Relaxed crystal structures

BaZn2O3 (Immm), relaxed in r2SCAN:
{"group": "Immm", "cell": {"a": 3.531, "b": 4.31, "c": 10.47}, "sites": [["Ba", "2a", 0, 0, 0], ["Zn", "4i", 0, 0, 0.3111], ["O", "2c", 0.5, 0.5, 0], ["O", "4j", 0.5, 0, 0.2146]]}

BaZn2O3 (Cmc21), relaxed in r2SCAN:
{"group": "Cmc2_1", "cell": {"a": 10.562, "b": 6.056, "c": 5.588}, "sites": [["Ba", "4a", 0, 0.2909, 0], ["Zn", "8b", 0.1787, 0.8304, 0.0098], ["O", "8b", 0.2122, 0.8842, 0.351], ["O", "4a", 0, 0.2654, 0.4853]]}

SrZn2O3 (Cmc21), relaxed in r2SCAN:
{"group": "Cmc2_1", "cell": {"a": 10.503, "b": 6.007, "c": 5.384}, "sites": [["Sr", "4a", 0, 0.2993, 0.98], ["Zn", "8b", 0.1753, 0.8295, -0.0051], ["O", "8b", 0.1978, 0.8712, 0.3549], ["O", "4a", 0, 0.2916, 0.4524]]}

BaZn2O3 (Immm), relaxed in HSEsol:
{"group": "Immm", "cell": {"a": 3.48, "b": 4.274, "c": 10.384}, "sites": [["Ba", "2a", 0, 0, 0], ["Zn", "4i", 0, 0, 0.3111], ["O", "2c", 0.5, 0.5, 0], ["O", "4j", 0.5, 0, 0.2131]]}

AgZn2BO4 (I-42m), relaxed in r2SCAN:
{"group": "I-42m", "cell": {"a": 4.756, "c": 7.341}, "sites": [["Ag", "2a", 0, 0, 0], ["Zn", "4d", 0, 0.5, 0.25], ["B", "2b", 0, 0, 0.5], ["O", "8i", 0.1784, 0.1784, 0.3807]]}

Zn2SnO4 (Imma), relaxed in r2SCAN:
{"group": "Imma", "cell": {"a": 5.996, "b": 6.236, "c": 8.672}, "sites": [["Zn", "4c", 0.25, 0.25, 0.25], ["Zn", "4e", 0, 0.25, 0.641], ["Sn", "4a", 0, 0, 0], ["O", "8h", 0, 0.0168, 0.2348], ["O", "8i", 0.2332, 0.25, 0.0008]]}

Zn2SnO4 (P4122), relaxed in r2SCAN:
{"group": "P4_122", "cell": {"a": 6.134, "c": 8.615}, "sites": [["Zn", "4a", 0, 0.2249, 0], ["Sn", "4b", 0.5, 0.234, 0], ["Zn", "4c", 0.2538, 0.2538, 0.375], ["O", "8d", 0.9897, 0.7446, 0.2561], ["O", "8d", 0.5224, 0.2574, 0.2401]]}

ZnBeSe2 (I-42d), relaxed in r2SCAN:
{"group": "I-42d", "cell": {"a": 5.434, "c": 10.711}, "sites": [["Zn", "4a", 0, 0, 0], ["Be", "4b", 0, 0, 0.5], ["Se", "8d", 0.2815, 0.25, 0.125]]}
